Relaxed point defects in Ca5Ge2N6 (C2/c)

Each is one defect in a periodic cell, named by the atoms that it adds and removes. Nearby atoms may have rearranged, and its site needn't be the most stable one. Unless it was free, the lattice is the bulk crystal's, which may come from another functional.

One interstitial N atom (Ca30Ge12N37, charge -1), loosely relaxed in r2SCAN+rVV10:
79
Lattice="10.1242 0 0.119 5.0621 8.9898 0.0595 -2.3422 0 12.7219" pbc="T T T"
Ca 4.596 1.73 0.097
Ca 10.851 1.444 0.182
Ca 9.431 4.683 0.168
Ca 10.749 7.5 0.351
N 7.391 5.795 0.706
N 2.733 3.337 0.905
N 7.766 0.326 1.002
Ge 7.714 2.314 1.073
Ge 12.804 5.31 1.135
Ge 7.869 8.419 1.151
N 8.385 6.591 1.402
N 4.359 0.146 1.739
N 9.351 2.82 1.725
N 4.304 5.851 1.652
N 6.232 2.885 2.037
N 11.357 5.842 2.15
N 6.296 8.862 2.069
Ca 6.264 6.519 2.729
Ca 6.148 0.681 2.939
Ca 11.193 3.571 2.884
Ca 4.423 3.763 3.13
Ca 9.533 0.733 3.206
Ca 9.631 6.725 3.443
Ca 2.896 0.59 3.691
Ca 7.947 3.594 3.687
Ca 13.06 6.624 3.715
N 2.728 2.85 4.445
N 7.862 5.801 4.582
N 12.915 8.846 4.617
N 4.715 5.739 4.72
N 9.745 2.742 4.81
N 9.778 8.798 4.895
Ge 1.238 2.235 5.38
Ge 6.319 5.215 5.424
Ge 11.404 8.257 5.528
N 1.321 0.277 5.599
N 6.38 3.248 5.638
N 11.375 6.286 5.626
Ca 3.16 4.467 6.291
Ca 8.24 1.493 6.415
Ca 4.643 7.528 6.431
Ca 9.634 4.518 6.546
Ca 8.209 7.46 6.469
Ca 4.627 1.532 6.552
N 1.4 2.724 7.231
N 6.464 5.71 7.273
Ge 1.481 0.767 7.449
N 11.587 8.692 7.399
Ge 6.541 3.754 7.492
Ge 11.57 6.716 7.491
N 3.084 6.192 7.976
N 3.1 0.252 8.133
N 8.161 3.247 8.169
N -0.022 0.148 8.358
N 5.052 3.153 8.429
N 10.074 6.14 8.433
Ca 4.907 5.45 9.142
Ca -0.159 2.408 9.158
Ca 9.958 8.374 9.312
Ca 3.207 8.239 9.464
Ca 3.373 2.231 9.716
Ca 8.391 5.267 9.786
Ca 1.657 5.347 9.928
Ca 6.72 2.471 10.134
Ca 6.7 8.447 10.164
N 1.554 3.122 10.792
N 6.566 6.162 10.831
N 6.623 0.182 10.865
N 3.414 6.229 10.983
N 3.514 0.121 11.206
N 8.583 3.189 11.247
Ge 5.016 6.684 11.74
Ge 0.089 3.721 11.77
Ge 5.133 0.677 11.85
N 4.986 2.626 11.938
N 10.178 5.69 11.986
N 5.056 8.585 12.038
Ca 2.095 7.541 12.658
Ca 3.386 4.477 12.776

One interstitial N atom (Ca30Ge12N37, charge -3), loosely relaxed in r2SCAN+rVV10:
79
Lattice="10.1242 0 0.119 5.0621 8.9898 0.0595 -2.3422 0 12.7219" pbc="T T T"
Ca 4.732 1.701 0.217
Ca 5.792 4.497 0.229
Ca 9.434 4.541 0.17
N 2.329 1.758 0.645
N 3.434 3.97 0.665
N 7.776 0.353 0.93
Ge 12.835 5.649 0.855
Ge 7.567 8.936 0.922
N 7.648 5.874 1.012
Ge 7.687 2.278 1.149
N 9.309 8.73 1.611
N 9.317 2.776 1.81
N 11.197 5.716 1.839
N 4.148 6.287 1.757
N 6.183 2.735 2.131
N 6.218 8.788 2.184
Ca 11.473 3.321 2.433
Ca 6.095 6.609 2.774
Ca 9.275 6.613 2.838
Ca 6.075 0.439 2.851
Ca 4.399 3.82 3.1
Ca 9.457 0.644 3.245
Ca 2.866 0.507 3.648
Ca 7.978 3.557 3.707
Ca 12.87 6.464 3.724
N 2.688 2.831 4.319
N 7.78 5.809 4.476
N 12.817 8.735 4.595
N 4.622 5.685 4.746
N 9.733 8.686 4.824
N 9.662 2.643 4.925
Ge 1.229 2.215 5.309
Ge 6.27 5.202 5.375
Ge 11.326 8.119 5.522
N 1.356 0.241 5.57
N 6.371 3.243 5.647
N 11.429 6.188 5.767
Ca 3.166 4.431 6.348
Ca 8.191 7.427 6.347
Ca 8.158 1.447 6.414
Ca 4.625 7.472 6.481
Ca 4.676 1.437 6.576
Ca 9.703 4.499 6.584
N 1.492 2.693 7.176
N 6.441 5.736 7.216
Ge 1.507 0.739 7.413
N 11.483 8.648 7.375
Ge 6.552 3.802 7.477
Ge 11.633 6.687 7.611
N 3.116 0.191 8.108
N 3.168 6.221 8.093
N 8.156 3.267 8.175
N -0.027 0.167 8.327
N 5.065 3.185 8.418
N 10.174 6.027 8.533
Ca -0.143 2.448 9.101
Ca 4.986 5.453 9.258
Ca 9.965 8.278 9.388
Ca 3.362 2.211 9.64
Ca 3.362 8.188 9.688
Ca 6.757 2.551 10.08
Ca 8.61 5.305 10.064
Ca 1.666 5.251 10.17
Ca 6.636 8.545 10.196
N 1.496 2.846 10.721
N 6.658 0.301 10.789
N 6.702 6.229 10.978
N 3.516 0.262 11.143
N 3.571 5.976 11.134
N 8.615 3.259 11.378
Ge 5.152 0.741 11.793
N 10.28 6.354 11.833
N 4.766 8.422 11.885
N 5.118 2.698 12.003
Ge 0.181 3.051 12.033
Ge 5.127 6.572 11.995
Ca 2.136 7.591 12.608
Ca 7.997 1.36 12.752
Ca 8.387 7.473 12.761

One interstitial N atom (Ca30Ge12N37, charge +2, atomic moments summing to 0.7 μB), loosely relaxed in r2SCAN+rVV10:
79
Lattice="10.1242 0 0.119 5.0621 8.9898 0.0595 -2.3422 0 12.7219" pbc="T T T"
Ca 10.937 1.525 0.262
N 7.702 0.227 0.847
N 2.439 3.311 0.844
Ge 7.968 2.066 1.033
N 7.816 6.339 0.988
Ge 7.695 8.276 1.076
Ge 12.789 5.247 1.212
N 9.382 8.783 1.642
N 5.18 2.339 1.685
N 4.334 5.663 1.746
N 9.355 2.766 1.88
N 11.337 5.946 2.146
N 6.264 8.869 2.068
N 6.262 2.635 2.222
Ca 6.226 0.189 2.741
Ca 6.114 6.591 2.845
Ca 11.175 3.667 2.972
Ca 9.446 6.695 3.181
Ca 2.97 0.715 3.548
Ca 9.736 0.697 3.6
Ca 4.55 3.834 3.561
Ca 7.963 3.474 3.843
Ca 13.011 6.529 3.834
N 2.756 2.922 4.487
N 7.827 5.768 4.514
N 12.893 8.816 4.571
N 9.77 8.731 4.737
N 4.726 5.855 4.844
N 9.784 2.819 4.914
Ge 1.293 2.313 5.432
N 1.259 0.338 5.476
Ge 6.334 5.288 5.491
Ge 11.37 8.223 5.484
N 6.221 3.314 5.582
N 11.438 6.271 5.699
Ca 8.258 7.491 6.327
Ca 4.637 1.504 6.444
Ca 8.273 1.381 6.536
Ca 3.175 4.473 6.469
Ca 9.651 4.594 6.525
Ca 4.573 7.504 6.554
N 1.527 2.699 7.296
N 11.528 8.721 7.323
Ge 1.445 0.721 7.355
N 6.541 5.689 7.36
Ge 6.496 3.708 7.451
Ge 11.599 6.761 7.541
N 3.061 0.164 7.994
N 8.121 3.177 8.097
N 3.09 6.256 8.134
N -0.06 0.19 8.302
N 5.003 3.132 8.393
N 10.094 6.155 8.456
Ca -0.155 2.468 9.131
Ca 9.963 8.431 9.197
Ca 4.881 5.369 9.253
Ca 3.151 2.251 9.385
Ca 8.265 5.246 9.499
Ca 3.342 8.266 9.709
Ca 6.728 8.308 9.936
Ca 6.725 2.395 10.046
Ca 1.623 5.507 10.007
N 6.557 0.142 10.818
N 1.555 3.233 10.817
N 6.619 6.113 10.888
N 3.43 0.216 11.055
N 8.535 3.257 11.159
N 3.506 6.178 11.2
Ge 5.044 0.721 11.715
Ge 0.015 3.819 11.72
Ge 5.136 6.703 11.837
N 5.098 8.68 11.925
N 5.138 2.697 12.066
N 10.272 5.755 12.084
Ca 1.816 1.395 12.43
Ca 3.199 4.355 12.646
Ca 7.012 4.49 12.726
Ca 1.967 7.52 12.729
Ca 8.441 7.343 12.761

One interstitial N atom (Ca30Ge12N37, charge -2, atomic moments summing to 0.8 μB), loosely relaxed in r2SCAN+rVV10:
79
Lattice="10.1242 0 0.119 5.0621 8.9898 0.0595 -2.3422 0 12.7219" pbc="T T T"
Ca 4.764 1.689 0.181
Ca 5.803 4.499 0.235
Ca 9.416 4.533 0.162
N 2.321 1.837 0.689
N 3.387 3.835 0.812
N 7.767 0.327 0.919
Ge 12.779 5.58 0.887
Ge 7.591 8.952 0.928
N 7.649 5.89 1.016
Ge 7.686 2.258 1.147
N 9.311 8.746 1.613
N 4.183 6.116 1.703
N 9.308 2.767 1.808
N 11.188 5.71 1.882
N 6.185 2.727 2.119
N 6.175 8.799 2.107
Ca 11.399 3.346 2.546
Ca 6.085 0.441 2.846
Ca 6.106 6.605 2.768
Ca 9.288 6.629 2.871
Ca 4.423 3.789 3.149
Ca 9.478 0.683 3.295
Ca 2.858 0.505 3.655
Ca 7.965 3.566 3.7
Ca 12.889 6.46 3.728
N 2.709 2.815 4.354
N 7.775 5.824 4.468
N 12.828 8.733 4.575
N 4.632 5.706 4.738
N 9.736 8.684 4.806
N 9.69 2.68 4.893
Ge 1.237 2.227 5.331
Ge 6.274 5.219 5.38
Ge 11.333 8.124 5.505
N 1.331 0.249 5.557
N 6.369 3.259 5.639
N 11.444 6.194 5.754
Ca 8.165 1.456 6.412
Ca 3.181 4.438 6.364
Ca 8.196 7.43 6.351
Ca 4.672 1.456 6.533
Ca 4.615 7.481 6.483
Ca 9.704 4.517 6.575
N 1.483 2.7 7.195
N 6.444 5.741 7.223
Ge 1.499 0.737 7.403
N 11.499 8.661 7.352
Ge 6.551 3.806 7.475
Ge 11.64 6.699 7.597
N 3.114 0.199 8.084
N 3.163 6.221 8.104
N 8.157 3.269 8.17
N -0.024 0.173 8.328
N 5.063 3.186 8.413
N 10.171 6.056 8.523
Ca -0.138 2.454 9.088
Ca 4.989 5.455 9.266
Ca 9.976 8.318 9.331
Ca 3.349 2.214 9.605
Ca 3.37 8.199 9.689
Ca 8.596 5.306 10.036
Ca 6.755 2.529 10.068
Ca 1.684 5.281 10.129
Ca 6.655 8.517 10.165
N 1.513 2.899 10.747
N 6.658 0.272 10.796
N 6.698 6.234 10.987
N 3.52 0.247 11.124
N 3.567 6.021 11.154
N 8.603 3.251 11.369
Ge 5.151 0.73 11.782
N 10.268 6.237 11.869
N 4.808 8.483 11.887
N 5.114 2.685 12.002
Ge 0.16 3.065 11.991
Ge 5.131 6.605 12.007
Ca 2.109 7.559 12.615
Ca 7.985 1.35 12.776
Ca 8.378 7.463 12.753

One interstitial Ca atom (Ca31Ge12N36, charge +2), loosely relaxed in r2SCAN+rVV10:
79
Lattice="10.1242 0 0.119 5.0621 8.9898 0.0595 -2.3422 0 12.7219" pbc="T T T"
Ca 10.666 1.392 0.141
Ca 5.606 4.292 0.105
N 2.667 3.238 0.844
N 7.8 0.292 0.854
N 7.747 6.321 1.002
Ge 7.669 2.244 1.135
Ge 7.785 8.267 1.072
Ge 12.795 5.206 1.175
N 9.498 8.793 1.46
N 4.273 5.748 1.736
N 9.291 2.795 1.8
N 6.174 2.769 2.144
N 11.3 5.836 2.06
N 1.466 0.017 2.19
Ca 3.449 1.687 2.399
Ca 6.247 0.421 2.708
Ca 6.063 6.609 2.725
Ca 11.102 3.648 2.888
Ca 9.539 6.775 3.124
Ca 9.616 0.821 3.377
Ca 7.959 3.73 3.694
Ca 4.771 3.889 3.659
Ca 12.997 6.53 3.781
Ca 7.565 8.715 4.429
N 2.846 2.745 4.457
N 7.738 6.196 4.487
N 12.927 8.807 4.518
N 9.82 8.807 4.658
N 9.806 3.017 4.81
N 4.71 5.923 4.902
Ge 1.263 2.362 5.36
Ge 11.404 8.259 5.417
N 6.368 3.497 5.539
Ge 6.381 5.511 5.539
N 0.752 0.502 5.573
N 11.356 6.31 5.7
Ca 4.677 1.533 6.315
Ca 8.339 1.494 6.353
Ca 3.286 4.473 6.486
Ca 4.42 7.658 6.507
Ca 9.845 4.446 6.684
Ca 8.689 7.187 6.677
Ge 1.424 0.735 7.342
N 1.483 2.733 7.258
N 11.602 8.747 7.258
Ge 6.594 3.774 7.416
N 6.717 5.74 7.413
Ge 11.65 6.801 7.532
N 3.128 0.189 7.778
N 8.181 3.175 8.111
N 3.116 6.235 8.113
N 5.033 3.193 8.277
N 0.069 0.105 8.429
N 10.118 6.248 8.477
Ca -0.183 2.321 9.192
Ca 4.947 5.399 9.235
Ca 10.109 8.573 9.176
Ca 3.19 2.283 9.297
Ca 8.405 5.199 9.68
Ca 3.447 8.24 9.799
Ca 6.892 8.176 9.801
Ca 6.717 2.448 10.02
Ca 1.692 5.419 9.983
N 1.53 3.141 10.719
N 6.664 0.198 10.83
N 3.573 0.187 10.941
N 6.649 6.089 10.914
N 8.547 3.18 11.221
N 3.52 6.119 11.195
Ge 0.061 3.709 11.722
Ge 5.139 0.773 11.75
Ge 5.135 6.678 11.843
N 5.063 8.651 11.934
N 5.136 2.714 11.998
N 10.287 5.656 12.031
Ca 1.956 1.311 12.21
Ca 1.874 7.421 12.605
Ca 8.505 7.344 12.743
Ca 6.977 4.462 12.755

One interstitial Ge atom (Ca30Ge13N36, charge +4), loosely relaxed in r2SCAN+rVV10:
79
Lattice="10.1242 0 0.119 5.0621 8.9898 0.0595 -2.3422 0 12.7219" pbc="T T T"
Ca 0.959 1.528 0.151
N 7.626 0.257 0.969
N 2.48 3.621 0.958
Ge 12.756 5.57 1.039
N 7.978 6.322 0.956
Ge 7.588 2.252 1.158
Ge 7.946 8.23 1.215
N 4.266 5.971 1.618
N 9.286 2.696 1.728
N 6.124 2.978 2.017
N 11.382 6.457 2.006
N 9.62 8.894 2.006
N 6.382 8.804 2.057
Ge 11.47 8.38 2.161
Ca 6.185 6.465 2.773
Ca 11.073 3.635 2.917
Ca 4.191 3.919 2.864
Ca 9.504 0.712 3.195
Ca 9.543 6.693 3.556
Ca 7.921 3.553 3.695
Ca 2.673 0.381 3.843
Ca 5.454 1.548 3.807
Ca 13.064 6.552 3.829
N 12.268 8.834 3.861
N 2.739 2.742 4.316
N 7.799 5.741 4.552
N 4.705 5.738 4.737
N 9.742 2.76 4.776
N 9.524 8.712 5.129
Ge 1.24 2.241 5.332
Ge 6.283 5.132 5.419
Ge 11.241 8.191 5.393
N 11.349 6.253 5.5
N 1.01 0.293 5.566
N 6.23 3.155 5.59
Ca 3.325 4.285 6.323
Ca 9.704 4.456 6.516
Ca 8.504 1.371 6.571
Ca 4.748 7.344 6.622
Ca 8.227 7.28 6.597
Ca 4.626 1.367 6.791
N 11.872 8.606 7.137
N 1.478 2.683 7.191
N 6.464 5.566 7.295
Ge 1.449 0.735 7.389
Ge 11.652 6.644 7.386
Ge 6.548 3.609 7.455
N 3.101 6.079 8.01
N 3.043 0.153 8.107
N 8.202 3.146 8.099
N 10.109 6.154 8.328
N -0.047 0.184 8.364
N 5.101 3.036 8.478
Ca -0.079 2.442 9.193
Ca 4.925 5.325 9.238
Ca 9.943 8.299 9.327
Ca 3.217 8.21 9.423
Ca 8.338 5.189 9.54
Ca 3.317 2.236 9.68
Ca 1.689 5.455 9.952
Ca 6.674 8.429 10.005
Ca 6.812 2.331 10.065
N 6.632 6.119 10.819
N 6.603 0.102 10.86
N 1.631 3.244 10.949
N 3.493 0.154 11.122
N 3.565 6.306 11.147
N 8.615 3.2 11.205
Ge 5.104 0.679 11.778
Ge 0.064 3.849 11.764
Ge 5.197 6.779 11.834
N 10.158 5.812 11.897
N 5.066 2.613 11.999
N 5.473 8.731 12.117
Ca 8.171 7.163 12.418
Ca 6.901 4.331 12.634
Ca 2.159 7.632 12.644
Ca 2.163 1.484 12.694
Ca 3.327 4.432 12.684

One interstitial Ge atom (Ca30Ge13N36, charge +2), loosely relaxed in r2SCAN+rVV10:
79
Lattice="10.1242 0 0.119 5.0621 8.9898 0.0595 -2.3422 0 12.7219" pbc="T T T"
Ca 9.369 4.494 0.113
Ca 10.591 1.374 0.155
N 2.867 3.181 0.752
N 7.669 0.245 0.852
Ge 7.629 2.195 1.082
N 8.024 6.529 1.064
Ge 7.705 8.431 1.071
Ge 12.838 5.204 1.227
N 4.313 0.245 1.279
N 9.225 2.753 1.813
N 4.306 5.745 1.797
Ge 4.09 2.069 1.92
N 6.083 2.749 2.058
N 11.293 5.691 2.113
N 6.292 8.949 2.12
Ca 6.216 0.378 2.769
Ca 6.132 6.621 2.837
Ca 11.201 3.454 2.904
Ca 9.496 6.629 3.223
Ca 9.62 0.755 3.491
Ca 7.903 3.601 3.719
Ca 4.689 3.802 3.833
Ca 13.008 6.468 3.839
Ca 2.766 0.563 3.909
N 7.802 5.903 4.528
N 12.884 8.786 4.53
N 2.751 2.928 4.694
N 9.785 8.687 4.668
N 9.734 2.939 4.847
N 4.721 5.898 4.958
Ge 11.382 8.204 5.44
N 0.968 0.444 5.524
Ge 1.184 2.403 5.487
N 6.333 3.389 5.625
Ge 6.371 5.414 5.572
N 11.401 6.271 5.745
Ca 4.697 1.534 6.409
Ca 8.23 1.487 6.403
Ca 3.128 4.519 6.532
Ca 8.523 7.359 6.478
Ca 9.645 4.556 6.608
Ca 4.502 7.621 6.555
Ge 1.444 0.729 7.344
N 11.54 8.764 7.253
N 1.378 2.723 7.363
N 6.669 5.735 7.449
Ge 6.536 3.759 7.491
Ge 11.602 6.816 7.57
N 3.141 0.23 7.831
N 8.128 3.165 8.161
N 3.075 6.305 8.199
N 0.083 0.083 8.428
N 5.002 3.175 8.355
N 10.053 6.269 8.473
Ca -0.199 2.341 9.146
Ca 10.077 8.566 9.168
Ca 3.142 2.282 9.267
Ca 4.872 5.362 9.316
Ca 8.36 5.179 9.638
Ca 6.939 8.026 9.649
Ca 3.47 8.26 9.864
Ca 1.646 5.549 10.03
Ca 6.687 2.44 10.09
N 1.528 3.252 10.638
N 3.513 0.091 10.927
N 6.634 0.17 10.868
N 6.637 6.058 10.942
N 8.544 3.184 11.282
N 3.539 6.108 11.308
Ge 5.061 0.708 11.736
Ge 0.073 3.754 11.675
Ca 1.717 1.226 11.861
Ge 5.172 6.696 11.907
N 4.987 8.653 11.909
N 5.08 2.661 11.969
N 10.271 5.668 12.108
Ca 3.176 4.222 12.715
Ca 1.921 7.456 12.746
Ca 8.429 7.366 12.771

One interstitial Ge atom (Ca30Ge13N36, charge +3, atomic moments summing to 0.7 μB), loosely relaxed in r2SCAN+rVV10:
79
Lattice="10.1242 0 0.119 5.0621 8.9898 0.0595 -2.3422 0 12.7219" pbc="T T T"
Ca 10.539 1.357 0.134
Ca 9.332 4.488 0.115
N 2.874 3.188 0.81
N 7.631 0.239 0.853
Ge 7.588 2.173 1.078
N 8.042 6.571 1.074
Ge 7.659 8.454 1.078
Ge 12.849 5.225 1.248
N 4.242 0.32 1.354
Ge 4.135 2.135 1.832
N 9.153 2.765 1.829
N 4.32 5.747 1.812
N 6.005 2.74 2.067
N 11.293 5.694 2.11
N 6.249 8.961 2.121
Ca 6.211 0.346 2.782
Ca 11.171 3.451 2.873
Ca 6.129 6.642 2.856
Ca 9.505 6.597 3.247
Ca 9.599 0.763 3.492
Ca 7.897 3.6 3.753
Ca 4.709 3.854 3.84
Ca 2.762 0.503 3.889
Ca 13.01 6.474 3.852
N 7.796 5.907 4.54
N 12.881 8.789 4.537
N 2.785 2.869 4.585
N 9.79 8.674 4.665
N 9.753 2.945 4.834
N 4.723 5.91 4.974
Ge 1.205 2.383 5.439
Ge 11.385 8.199 5.449
N 0.98 0.44 5.506
N 6.325 3.401 5.635
Ge 6.373 5.428 5.596
N 11.404 6.264 5.748
Ca 4.707 1.53 6.4
Ca 8.23 1.481 6.417
Ca 3.151 4.518 6.532
Ca 8.549 7.346 6.483
Ca 9.678 4.547 6.608
Ca 4.502 7.631 6.564
Ge 1.466 0.734 7.322
N 1.432 2.736 7.309
N 11.552 8.756 7.259
Ge 6.542 3.76 7.5
N 6.672 5.74 7.472
Ge 11.611 6.807 7.574
N 3.157 0.229 7.817
N 8.137 3.164 8.168
N 3.086 6.295 8.198
N 0.105 0.111 8.421
N 5.011 3.171 8.365
N 10.065 6.263 8.482
Ca -0.176 2.361 9.13
Ca 10.088 8.566 9.162
Ca 3.154 2.277 9.264
Ca 4.88 5.358 9.325
Ca 8.364 5.175 9.636
Ca 6.961 7.992 9.592
Ca 3.477 8.276 9.856
Ca 1.653 5.549 10.031
Ca 6.686 2.437 10.092
N 1.53 3.241 10.663
N 3.502 0.063 10.924
N 6.632 0.17 10.885
N 6.649 6.067 10.96
N 8.545 3.182 11.312
N 3.552 6.12 11.304
Ge 5.044 0.694 11.73
Ge 0.073 3.75 11.688
Ca 1.702 1.193 11.831
Ge 5.181 6.716 11.911
N 4.958 8.667 11.926
N 5.045 2.654 11.976
N 10.294 5.651 12.125
Ca 3.174 4.243 12.676
Ca 8.429 7.322 12.745
Ca 1.939 7.459 12.753

One interstitial Ge atom (Ca30Ge13N36, charge +1, atomic moments summing to 0.6 μB), loosely relaxed in r2SCAN+rVV10:
79
Lattice="10.1242 0 0.119 5.0621 8.9898 0.0595 -2.3422 0 12.7219" pbc="T T T"
Ca 10.716 1.482 0.221
N 2.352 3.262 0.776
N 7.686 0.229 0.87
N 7.948 6.446 1.05
Ge 7.727 2.175 1.143
Ge 7.675 8.367 1.073
Ge 12.75 5.216 1.195
N 4.271 0.132 1.408
Ge 4.165 2.138 1.752
N 9.334 2.744 1.821
N 4.272 5.645 1.761
N 11.282 5.863 2.137
N 6.242 8.864 2.103
N 6.29 2.732 2.207
Ca 6.221 0.394 2.786
Ca 6.098 6.565 2.825
Ca 11.189 3.579 2.951
Ca 9.441 6.734 3.159
Ca 9.643 0.755 3.499
Ca 7.959 3.62 3.72
Ca 2.827 0.626 3.775
Ca 4.713 3.764 3.779
Ca 13.007 6.48 3.817
N 7.815 5.907 4.53
N 12.901 8.782 4.56
N 2.771 2.923 4.664
N 9.78 8.717 4.713
N 9.751 2.897 4.887
N 4.729 5.891 4.923
N 1.073 0.409 5.516
Ge 1.223 2.371 5.483
Ge 11.383 8.203 5.455
N 6.326 3.386 5.621
Ge 6.372 5.401 5.552
N 11.425 6.267 5.744
Ca 4.673 1.526 6.423
Ca 8.202 1.499 6.39
Ca 8.47 7.398 6.441
Ca 3.151 4.525 6.503
Ca 4.511 7.618 6.538
Ca 9.668 4.562 6.593
N 11.538 8.755 7.275
Ge 1.459 0.722 7.355
N 1.427 2.715 7.362
N 6.628 5.742 7.434
Ge 6.524 3.764 7.481
Ge 11.606 6.805 7.575
N 3.142 0.223 7.884
N 8.13 3.174 8.113
N 3.082 6.294 8.191
N 0.077 0.089 8.42
N 4.993 3.177 8.357
N 10.063 6.24 8.468
Ca -0.206 2.362 9.132
Ca 10.066 8.528 9.195
Ca 3.131 2.297 9.291
Ca 4.871 5.367 9.3
Ca 8.339 5.181 9.613
Ca 6.928 8.049 9.695
Ca 3.464 8.256 9.871
Ca 6.678 2.408 10.065
Ca 1.637 5.533 10.057
N 1.491 3.235 10.706
N 6.622 0.147 10.855
N 6.625 6.052 10.924
N 3.523 0.119 10.953
N 8.507 3.208 11.14
N 3.528 6.081 11.287
Ge -0.012 3.781 11.674
Ge 5.084 0.719 11.762
Ca 1.714 1.193 11.886
Ge 5.159 6.66 11.895
N 4.986 8.62 11.914
N 5.151 2.662 12.021
N 10.208 5.718 12.071
Ca 3.271 4.193 12.767
Ca 7.068 4.47 12.804
Ca 8.467 7.386 12.795
Ca 1.954 7.476 12.76

N in place of one Ca atom (Ca29Ge12N37, charge +1), loosely relaxed in r2SCAN+rVV10:
78
Lattice="10.1242 0 0.119 5.0621 8.9898 0.0595 -2.3422 0 12.7219" pbc="T T T"
Ca 5.627 4.537 0.137
Ca 9.535 4.926 0.126
Ca 4.813 8.156 0.134
Ca 10.966 7.568 0.272
N 10.514 2.659 0.807
N 7.619 0.367 0.853
Ge 7.566 2.293 0.88
N 3.156 3.482 0.943
N 7.719 6.253 0.93
Ge 12.837 5.391 1.061
Ge 7.755 8.233 1.083
N 9.353 2.739 1.476
N 4.265 6.132 1.552
N 9.407 8.766 1.723
N 6.368 2.948 2.089
N 11.308 5.775 2.07
N 6.326 8.736 2.141
Ca 6.15 0.635 2.847
Ca 11.361 3.482 2.819
Ca 6.189 6.492 2.828
Ca 4.453 3.739 3.092
Ca 9.707 0.639 3.437
Ca 9.637 6.712 3.375
Ca 2.937 0.521 3.608
Ca 7.983 3.537 3.727
Ca 13.058 6.578 3.717
N 2.847 2.787 4.43
N 12.908 8.83 4.526
N 7.889 5.767 4.563
N 9.859 2.773 4.684
N 4.754 5.645 4.738
N 9.8 8.753 4.826
Ge 1.31 2.223 5.311
N 1.25 0.256 5.462
Ge 6.375 5.161 5.473
Ge 11.427 8.23 5.469
N 11.436 6.255 5.605
N 6.567 3.212 5.727
Ca 3.138 4.446 6.3
Ca 4.641 1.546 6.441
Ca 9.68 4.528 6.438
Ca 8.271 7.449 6.383
Ca 8.248 1.406 6.455
Ca 4.647 7.419 6.508
N 1.397 2.678 7.159
Ge 1.456 0.693 7.322
N 6.52 5.656 7.338
N 11.65 8.677 7.311
Ge 11.614 6.712 7.477
Ge 6.552 3.691 7.579
N 3.072 0.206 7.998
N 3.073 6.146 8.047
N -0.05 0.117 8.251
N 5.028 3.058 8.417
N 8.135 3.24 8.415
N 10.078 6.194 8.358
Ca -0.072 2.365 8.996
Ca 9.998 8.484 9.13
Ca 4.8 5.302 9.243
Ca 8.272 5.44 9.453
Ca 3.258 8.214 9.549
Ca 3.261 2.213 9.625
Ca 6.672 8.323 10.017
Ca 1.489 5.452 10.086
Ca 6.694 2.485 10.26
N 6.546 0.168 10.731
N 1.319 3.021 10.73
N 6.522 6 10.799
N 3.441 0.071 11.065
N 3.417 6.189 11.127
Ge 5.054 0.66 11.677
N 4.796 2.634 11.805
Ge 5.074 6.657 11.78
Ge 0.04 3.516 11.944
N 9.765 5.387 11.941
N 5.155 8.575 11.938
N 8.281 2.79 12.237
Ca 1.983 1.44 12.62

N in place of one Ca atom (Ca29Ge12N37, charge +3), loosely relaxed in r2SCAN+rVV10:
78
Lattice="10.1242 0 0.119 5.0621 8.9898 0.0595 -2.3422 0 12.7219" pbc="T T T"
Ca 4.347 1.559 0.123
Ca 10.892 1.465 0.159
Ca 10.806 7.44 0.234
N 2.577 3.233 0.837
N 7.706 0.288 1.007
N 7.747 6.273 0.976
Ge 7.661 2.284 1.053
Ge 12.716 5.195 1.054
Ge 7.685 8.236 1.124
N 4.207 5.725 1.645
N 9.29 2.797 1.704
N 9.283 8.786 1.832
N 6.178 2.847 2.016
N 11.238 5.777 2.042
N 6.17 8.773 2.058
Ca 11.148 3.506 2.823
Ca 6.059 6.49 2.751
Ca 6.037 0.614 2.868
Ca 9.36 0.703 2.979
Ca 4.356 3.697 3.088
Ca 9.523 6.749 3.252
Ca 7.948 3.711 3.538
Ca 12.941 6.538 3.614
Ca 2.765 0.444 3.698
N 2.691 2.721 4.374
N 7.803 5.932 4.517
N 12.837 8.786 4.478
N 9.676 2.878 4.793
N 4.695 5.714 4.753
N 9.701 8.712 4.931
Ge 1.15 2.294 5.305
Ge 6.346 5.282 5.391
Ge 11.369 8.203 5.481
N 6.423 3.232 5.614
N 11.559 6.273 5.704
N 0.982 0.375 5.857
Ca 8.153 1.511 6.027
Ca 3.112 4.543 6.233
Ca 4.342 7.579 6.193
Ca 4.619 1.497 6.454
Ca 9.82 4.642 6.522
Ca 8.189 7.437 6.559
N 1.561 2.921 7.111
N 6.66 5.567 7.321
N 11.721 8.764 7.311
Ge 1.674 1.113 7.432
Ge 6.317 3.756 7.374
Ge 11.706 6.816 7.57
N 3.242 6.313 8.075
N 3.055 0.287 8.182
N 8.792 2.814 8.219
N 10.148 6.246 8.418
N 5.198 3.013 8.523
N 9.34 1.873 8.659
N -0.14 0.931 8.859
Ca 4.995 5.405 9.279
Ca 10.051 8.467 9.287
Ca 3.354 8.182 9.844
Ca 3.449 2.244 9.9
Ca 1.736 5.303 9.941
Ca 8.583 5.364 9.965
Ca 6.798 2.372 10.207
Ca 6.76 8.529 10.218
N 6.654 0.118 10.91
N 6.649 6.219 10.853
N 1.768 3.186 10.994
N 3.541 6.162 11.143
N 3.549 0.129 11.195
N 8.542 3.248 11.222
Ge 0.116 3.622 11.648
Ge 5.155 6.692 11.849
Ge 5.159 0.655 11.868
N 5.09 2.632 11.911
N 10.161 5.659 11.927
N 5.097 8.662 11.987
Ca 2.006 7.476 12.725
Ca 3.354 4.394 12.76
Ca 7.139 4.565 12.831
